Relaxed surfaces of NZr2Mg2Na (P-3m1)

Miller indices refer to the conventional cell with roughly a = 3.3 Å, c = 13.3 Å. A slab's termination, or an adsorbate's site, needn't be the most stable one. Unless it was free, the lattice is the bulk crystal's, which may come from another functional.

A (0001) slab (4 Mg, 2 N, 2 Na and 4 Zr atoms), relaxed in r2SCAN:
12
Lattice="3.2934 0 0 0 5.7043 0 0 0 28.4227" pbc="T T F"
Na 0 5.43 7.757
Mg 0 1.919 10.383
Mg 1.647 4.74 10.468
Zr 1.647 0.956 12.968
Zr 0 3.8 12.979
N 0 0.002 14.204
N 1.647 2.85 14.218
Zr 1.647 4.757 15.444
Zr 0 1.896 15.455
Mg 1.647 0.933 18.04
Mg 0 3.817 17.955
Na 1.647 3.126 20.666

A (01-12) slab (10 Mg, 5 N, 5 Na and 10 Zr atoms), relaxed in r2SCAN:
30
Lattice="3.2934 0 0 0 14.5845 0 0 0 26.288" pbc="T T F"
Na 0 6.105 7.269
Mg 1.647 9.379 7.662
Zr 0 12.087 7.651
N 1.647 13.524 7.83
Zr 0 0.39 8.349
Mg 1.647 3.185 8.274
Zr 1.647 13.07 10.138
Na 1.647 7.2 10.243
Mg 0 10.348 10.303
N 0 0.034 10.524
Mg 0 4.266 10.822
Zr 1.647 1.538 10.931
Zr 0 14.209 12.73
Mg 1.647 11.478 12.923
N 1.647 1.116 13.144
Na 0 8.408 13.144
Mg 1.647 5.337 13.365
Zr 0 2.607 13.558
Zr 1.647 0.693 15.357
Mg 0 12.549 15.466
N 0 2.198 15.764
Mg 0 6.467 15.985
Na 1.647 9.616 16.045
Zr 1.647 3.745 16.15
Zr 0 1.841 17.939
Mg 1.647 13.63 18.014
N 1.647 3.292 18.458
Zr 0 4.728 18.637
Mg 1.647 7.436 18.626
Na 0 10.711 19.019

A (10-10) slab (10 Mg, 5 N, 5 Na and 10 Zr atoms), relaxed in r2SCAN:
30
Lattice="3.2934 0 0 0 13.4227 0 0 0 30.2116" pbc="T T F"
Mg 1.647 9.666 7.749
Zr 0 12.161 8.647
Na 1.647 6.476 9.037
N 1.647 0 9.351
Zr 0 1.143 10.384
Mg 0 9.519 10.432
Mg 1.647 3.753 11.329
Zr 1.647 12.113 11.317
Na 0 6.682 12.118
N 0 13.404 12.265
Zr 1.647 1.211 13.204
Mg 1.647 9.598 13.271
Mg 0 3.796 14.14
Zr 0 12.19 14.159
N 1.647 0 15.106
Na 1.647 6.711 15.106
Zr 0 1.233 16.052
Mg 0 9.627 16.072
Mg 1.647 3.825 16.941
Zr 1.647 12.212 17.008
N 0 0.019 17.947
Na 0 6.741 18.093
Zr 1.647 1.31 18.894
Mg 1.647 9.67 18.882
Mg 0 3.904 19.78
Zr 0 12.279 19.827
N 1.647 0 20.86
Na 1.647 6.947 21.175
Zr 0 1.262 21.565
Mg 1.647 3.756 22.463

A (0001) slab (2 Mg, 1 N, 1 Na and 2 Zr atoms), relaxed in r2SCAN with the first 2 atoms held:
6
Lattice="3.2934 0 0 -1.6467 2.8522 0 0 0 25.5096" pbc="T T F"
N 0 0 11.298
Zr 0 1.901 12.528
Mg 0 1.901 7.521
Zr 1.647 0.951 10.064
Mg 1.647 0.951 15.108
Na 0 0 18.007

A (01-13) slab (20 Mg, 10 N, 10 Na and 20 Zr atoms), relaxed in r2SCAN with the first 18 atoms held:
60
Lattice="3.2934 0 0 0 31.8359 0 0 0 27.0253" pbc="T T F"
Mg 1.647 11.693 11.546
Mg 0 27.611 11.546
Na 0 8.726 12.31
Na 1.647 24.644 12.31
Mg 1.647 5.758 13.074
Mg 0 21.676 13.074
Zr 1.647 15.903 13.372
Zr 0 31.821 13.372
N 1.647 1.533 13.513
N 0 17.451 13.513
Zr 0 3.081 13.653
Zr 1.647 18.999 13.653
Mg 0 13.226 13.951
Mg 1.647 29.144 13.951
Na 1.647 10.259 14.715
Na 0 26.177 14.715
Mg 0 7.291 15.479
Mg 1.647 23.209 15.479
Na 0 5.285 7.037
Mg 1.647 2.714 8.361
Mg 0 18.71 8.429
N 0 14.448 8.625
N 1.647 30.32 8.628
Zr 1.647 12.994 8.673
Zr 0 28.879 8.69
Zr 0 0.003 8.91
Zr 1.647 15.964 8.901
Mg 0 10.313 9.112
Mg 1.647 26.199 9.175
Na 0 22.907 9.423
Na 1.647 7.164 9.665
Mg 0 4.28 10.702
Mg 1.647 20.205 10.73
Zr 0 14.376 10.977
Zr 1.647 30.278 10.981
N 0 0.031 11.121
N 1.647 15.95 11.123
Zr 1.647 1.58 11.264
Zr 0 17.503 11.267
Zr 1.647 1.486 15.761
Zr 0 17.399 15.758
N 0 3.036 15.904
N 1.647 18.953 15.903
Zr 1.647 4.624 16.044
Zr 0 20.527 16.048
Mg 1.647 14.697 16.296
Mg 0 30.622 16.323
Na 1.647 27.739 17.36
Na 0 11.995 17.602
Mg 1.647 8.703 17.85
Mg 0 24.589 17.913
Zr 0 3.064 18.115
Zr 1.647 18.939 18.124
Zr 0 6.024 18.335
N 1.647 4.582 18.397
N 0 20.454 18.4
Zr 1.647 21.908 18.352
Mg 0 16.192 18.596
Mg 1.647 0.353 18.665
Na 0 29.617 19.988

A (02-23) slab (16 Mg, 8 N, 8 Na and 16 Zr atoms), relaxed in r2SCAN with the first 17 atoms held:
48
Lattice="3.2934 0 0 -1.6467 28.176 0 0 0 25.8487" pbc="T T F"
Zr 1.647 15.981 11.408
Mg 0 18.717 11.534
Na 1.647 21.782 11.555
Mg 0 24.846 11.576
Zr 1.647 27.582 11.702
N 1.647 0.866 12.234
Zr 0 2.326 12.767
Mg 1.647 5.062 12.893
Na 0 8.127 12.914
Mg 1.647 11.191 12.935
Zr 0 13.927 13.061
N 1.647 15.387 13.593
Zr 0 16.847 14.126
Mg 1.647 19.584 14.251
Na 0 22.648 14.273
Mg 1.647 25.712 14.294
Zr 1.647 0.272 14.419
Mg 1.647 9.683 7.618
Zr 0 12.294 7.771
N 1.647 13.699 8.087
Na 0 20.889 8.478
Zr 0 15.087 8.75
Mg 1.647 17.85 8.916
Mg 1.647 24.084 8.923
Zr 0 26.794 9.122
N 0 0.026 9.425
Na 1.647 7.142 9.821
Zr 1.647 1.423 10.084
Mg 0 4.165 10.266
Mg 0 10.299 10.263
Zr 1.647 13.032 10.359
N 0 14.512 10.893
N 0 1.748 14.937
Zr 1.647 3.23 15.456
Mg 0 5.948 15.546
Mg 0 12.064 15.608
Na 1.647 9.03 15.747
Zr 1.647 14.821 15.745
N 0 16.225 16.399
Zr 1.647 17.632 16.704
Mg 0 20.345 16.907
Mg 0 26.627 16.934
Zr 0 1.226 17.088
Na 1.647 23.568 17.34
N 1.647 2.636 17.737
Zr 0 4.048 18.03
Mg 1.647 6.776 18.279
Na 0 10.102 18.566

A (02-23) slab (32 Mg, 16 N, 16 Na and 32 Zr atoms), relaxed in r2SCAN with the first 34 atoms held:
96
Lattice="3.2934 0 0 0 56.352 0 0 0 25.8699" pbc="T T F"
Zr 1.647 15.981 11.429
Zr 0 44.157 11.429
Mg 0 18.717 11.555
Na 1.647 21.782 11.576
Mg 0 24.846 11.597
Mg 1.647 46.893 11.555
Na 0 49.958 11.576
Mg 1.647 53.022 11.597
Zr 1.647 27.582 11.723
Zr 0 55.758 11.723
N 1.647 0.866 12.256
N 0 29.042 12.256
Zr 0 2.326 12.788
Zr 1.647 30.502 12.788
Mg 1.647 5.062 12.914
Na 0 8.127 12.935
Mg 0 33.238 12.914
Na 1.647 36.303 12.935
Mg 1.647 11.191 12.956
Mg 0 39.367 12.956
Zr 0 13.927 13.082
Zr 1.647 42.103 13.082
N 1.647 15.387 13.614
N 0 43.563 13.614
Zr 0 16.847 14.147
Zr 1.647 45.023 14.147
Mg 1.647 19.584 14.273
Na 0 22.648 14.294
Mg 1.647 25.712 14.315
Mg 0 47.76 14.273
Na 1.647 50.824 14.294
Mg 0 53.888 14.315
Zr 1.647 0.272 14.441
Zr 0 28.448 14.441
Na 0 6.15 7.28
Mg 1.647 9.477 7.572
Mg 0 37.862 7.642
Zr 0 12.205 7.819
Zr 1.647 40.472 7.791
N 1.647 13.616 8.111
N 0 41.877 8.106
Na 0 20.859 8.506
Na 1.647 49.068 8.502
Zr 0 15.027 8.761
Zr 1.647 43.265 8.772
Mg 1.647 17.802 8.915
Mg 1.647 24.078 8.945
Mg 0 46.027 8.937
Mg 0 52.266 8.943
Zr 0 26.792 9.144
Zr 1.647 54.977 9.144
N 0 0.031 9.45
N 1.647 28.199 9.445
Na 0 35.318 9.843
Zr 1.647 1.434 10.104
Na 1.647 7.223 10.101
Zr 0 29.598 10.104
Mg 0 4.19 10.242
Mg 0 10.306 10.304
Mg 1.647 32.34 10.286
Mg 1.647 38.477 10.284
Zr 1.647 13.024 10.393
Zr 0 41.21 10.379
N 0 14.506 10.912
N 1.647 42.688 10.914
N 0 1.741 14.956
N 1.647 29.924 14.958
Zr 1.647 3.22 15.491
Zr 0 31.406 15.477
Mg 0 5.953 15.586
Mg 0 12.089 15.584
Mg 1.647 34.124 15.566
Mg 1.647 40.239 15.628
Zr 1.647 14.832 15.765
Na 0 37.206 15.769
Zr 0 42.995 15.766
Na 1.647 9.111 16.027
N 0 16.23 16.425
N 1.647 44.399 16.42
Zr 1.647 17.638 16.726
Zr 0 45.805 16.726
Mg 0 20.351 16.925
Mg 1.647 48.515 16.927
Mg 1.647 54.754 16.933
Mg 0 26.628 16.955
Zr 0 1.165 17.098
Zr 1.647 29.403 17.109
Na 1.647 23.57 17.364
Na 0 51.714 17.368
N 1.647 2.552 17.763
N 0 30.813 17.759
Zr 0 3.957 18.079
Zr 1.647 32.224 18.051
Mg 1.647 6.567 18.228
Mg 0 34.952 18.298
Na 1.647 38.279 18.59

A (01-13) slab (10 Mg, 5 N, 5 Na and 10 Zr atoms), relaxed in r2SCAN with the first 10 atoms held:
30
Lattice="3.2934 0 0 -1.6467 15.918 0 0 0 26.2611" pbc="T T F"
N 0 0 11.108
Zr 1.647 1.548 11.248
Mg 1.647 11.693 11.546
Na 0 8.726 12.31
Mg 1.647 5.758 13.074
Zr 1.647 15.903 13.372
N 1.647 1.533 13.513
Zr 0 3.081 13.653
Mg 0 13.226 13.951
Na 1.647 10.259 14.715
Na 0 5.275 7.074
Mg 1.647 2.683 8.347
N 0 14.376 8.624
Zr 1.647 12.933 8.678
Zr 1.647 15.895 8.895
Mg 0 10.262 9.122
Na 1.647 7.14 9.691
Mg 0 4.252 10.695
Zr 0 14.349 10.978
Mg 0 7.264 15.425
Zr 1.647 1.483 15.755
N 0 3.033 15.899
Zr 1.647 4.616 16.037
Mg 1.647 14.699 16.298
Na 0 11.977 17.579
Mg 1.647 8.674 17.806
Zr 0 3.033 18.118
Zr 0 6.002 18.323
N 1.647 4.55 18.388
Mg 1.647 0.292 18.594

A (12-32) slab (20 Mg, 10 N, 10 Na and 20 Zr atoms), relaxed in r2SCAN:
60
Lattice="8.7135 0 0 2.4896 13.5947 0 0 0 24.899" pbc="T T F"
Na 6.815 4.917 7.036
Na 2.084 7.377 7.567
Zr 9.481 12.624 7.618
Mg 7.582 10.018 7.673
N 8.574 0.363 7.779
Zr 1.683 1.391 7.902
Mg 3.57 4.147 8.184
Zr 6.365 12.764 8.514
Mg 4.46 10.226 8.555
N 5.71 0.316 8.709
Zr 7.445 1.678 9.047
Mg 9.385 4.206 9.033
Mg 10.072 10.167 9.583
Zr 3.11 12.8 9.609
N 2.503 0.482 9.697
Na 8.129 7.253 9.657
Zr 4.383 1.717 9.963
Na 4.768 7.302 10.076
Mg 6.159 4.335 10.178
Mg 6.852 10.325 10.64
Zr 8.709 12.873 10.677
N 8.074 0.597 10.866
Zr 1.262 1.849 11.049
Mg 3.08 4.415 11.224
Zr 5.593 13.071 11.631
Mg 3.805 10.418 11.68
N 4.978 0.719 11.92
Na 2.049 7.498 11.932
Mg 8.677 4.592 12.131
Zr 6.849 1.977 12.16
Zr 2.486 13.156 12.739
Mg 9.373 10.541 12.768
N 1.868 0.82 12.979
Na 7.287 7.636 12.967
Mg 5.531 4.715 13.219
Zr 3.743 2.062 13.268
Mg 6.256 10.718 13.675
Zr 8.074 13.285 13.85
N 7.486 0.942 14.033
Zr 0.626 2.261 14.221
Mg 2.484 4.809 14.259
Mg 3.177 10.798 14.721
Na 4.568 7.832 14.823
Zr 4.953 13.416 14.936
N 4.344 1.056 15.202
Na 9.92 7.88 15.242
Zr 6.226 2.333 15.29
Mg 7.977 4.967 15.316
Mg 8.664 10.927 15.866
Zr 10.604 13.455 15.852
N 1.137 1.223 16.19
Mg 4.876 4.908 16.344
Zr 2.971 2.369 16.385
Mg 5.766 10.986 16.715
Zr 5.163 0.147 16.997
N 6.986 1.175 17.12
Mg 1.754 5.115 17.226
Zr 8.569 2.509 17.281
Na 7.252 7.756 17.332
Na 2.521 10.217 17.863

A (0 1 -1 12) slab (20 Mg, 10 N, 10 Na and 20 Zr atoms), relaxed in r2SCAN with the first 35 atoms held:
60
Lattice="3.2934 0 0 0 36.7639 0 0 0 30.3379" pbc="T T F"
Mg 1.647 5.812 11.948
Zr 0 35.443 11.909
Zr 1.647 30.119 12.463
Na 1.647 15.727 12.707
N 1.647 34.109 12.707
Zr 1.647 1.334 12.951
Mg 0 8.467 12.989
Mg 1.647 25.641 13.466
Zr 0 32.775 13.504
N 0 0 13.748
Na 0 18.382 13.748
Zr 0 3.989 13.992
Mg 1.647 11.123 14.03
Mg 0 28.296 14.507
Zr 1.647 35.43 14.546
N 1.647 2.655 14.789
Na 1.647 21.037 14.789
Zr 1.647 6.645 15.033
Mg 0 13.778 15.072
Mg 1.647 30.952 15.549
Zr 0 1.321 15.587
N 0 5.311 15.831
Na 0 23.693 15.831
Zr 0 9.3 16.075
Mg 1.647 16.433 16.113
Zr 1.647 3.977 16.628
Mg 0 33.607 16.59
N 1.647 7.966 16.872
Na 1.647 26.348 16.872
Zr 1.647 11.955 17.116
Mg 0 19.089 17.154
Mg 1.647 36.262 17.631
Zr 0 6.632 17.67
N 0 10.621 17.913
Zr 0 14.61 18.157
Na 0 0.156 6.667
Na 1.647 3.257 7.816
Mg 1.647 32.034 7.875
Mg 0 34.599 8.835
Na 0 6.364 9.053
Mg 1.647 0.495 9.844
Zr 0 30.133 9.873
Na 1.647 9.529 10.281
N 1.647 28.744 10.549
Mg 0 3.183 10.891
Zr 1.647 32.808 10.861
Na 0 12.648 11.547
Zr 0 27.619 11.475
N 0 31.474 11.665
Mg 0 2.159 18.656
Zr 1.647 9.284 18.714
N 1.647 13.249 18.958
Zr 1.647 17.12 19.123
Mg 1.647 4.809 19.691
Zr 0 11.906 19.767
N 0 15.991 20.06
Mg 0 7.452 20.729
Zr 1.647 14.607 20.73
Mg 1.647 10.047 21.784
Mg 0 12.672 22.704

A (03-31) slab (22 Mg, 11 N, 11 Na and 22 Zr atoms), relaxed in r2SCAN with the first 29 atoms held:
66
Lattice="3.2934 0 0 -1.6467 40.3689 0 0 0 27.7401" pbc="T T F"
Mg 1.647 4.125 11.705
Zr 1.647 28.475 11.887
N 0 13.792 11.973
Zr 0 39.478 12.06
Mg 1.647 23.46 12.242
Na 0 7.098 12.448
Mg 0 31.104 12.653
Zr 1.647 15.086 12.835
N 0 0.403 12.922
Zr 0 26.089 13.009
Mg 1.647 10.071 13.19
Na 1.647 34.077 13.396
Mg 0 17.715 13.602
Zr 1.647 1.697 13.783
N 1.647 27.383 13.87
Zr 0 12.7 13.957
Mg 0 37.05 14.138
Na 1.647 20.688 14.344
Mg 0 4.326 14.55
Zr 0 28.676 14.732
N 1.647 13.994 14.818
Zr 1.647 39.68 14.905
Mg 0 23.661 15.087
Na 1.647 7.299 15.293
Mg 1.647 31.306 15.498
Zr 0 15.287 15.68
N 1.647 0.605 15.767
Zr 1.647 26.291 15.854
Mg 0 10.272 16.035
Mg 1.647 9.749 7.755
Zr 0 12.307 8.445
Mg 0 36.766 8.692
N 1.647 13.614 9.065
Na 1.647 6.693 9.334
Zr 1.647 39.327 9.379
Mg 0 23.471 9.56
N 1.647 0.256 9.997
Zr 0 14.82 10.02
Zr 1.647 25.973 10.315
Na 0 33.689 10.289
Mg 0 9.796 10.433
Mg 1.647 17.451 10.835
N 0 27.276 10.939
Zr 0 1.464 10.966
Zr 1.647 12.45 11.126
Na 0 20.467 11.103
Mg 1.647 36.81 11.372
Mg 1.647 17.954 16.358
Na 0 34.274 16.366
Zr 0 1.942 16.617
Zr 1.647 12.932 16.775
N 0 27.52 16.802
Mg 1.647 37.276 16.943
Mg 1.647 4.594 17.311
Zr 1.647 28.832 17.415
Na 0 21.08 17.458
N 0 14.139 17.743
Zr 0 39.932 17.717
Mg 0 31.44 18.287
Na 0 7.691 18.406
Zr 1.647 15.439 18.36
N 0 0.773 18.675
Mg 0 18.008 19.035
Zr 1.647 2.076 19.296
Na 1.647 34.644 19.349
Mg 0 4.636 19.99
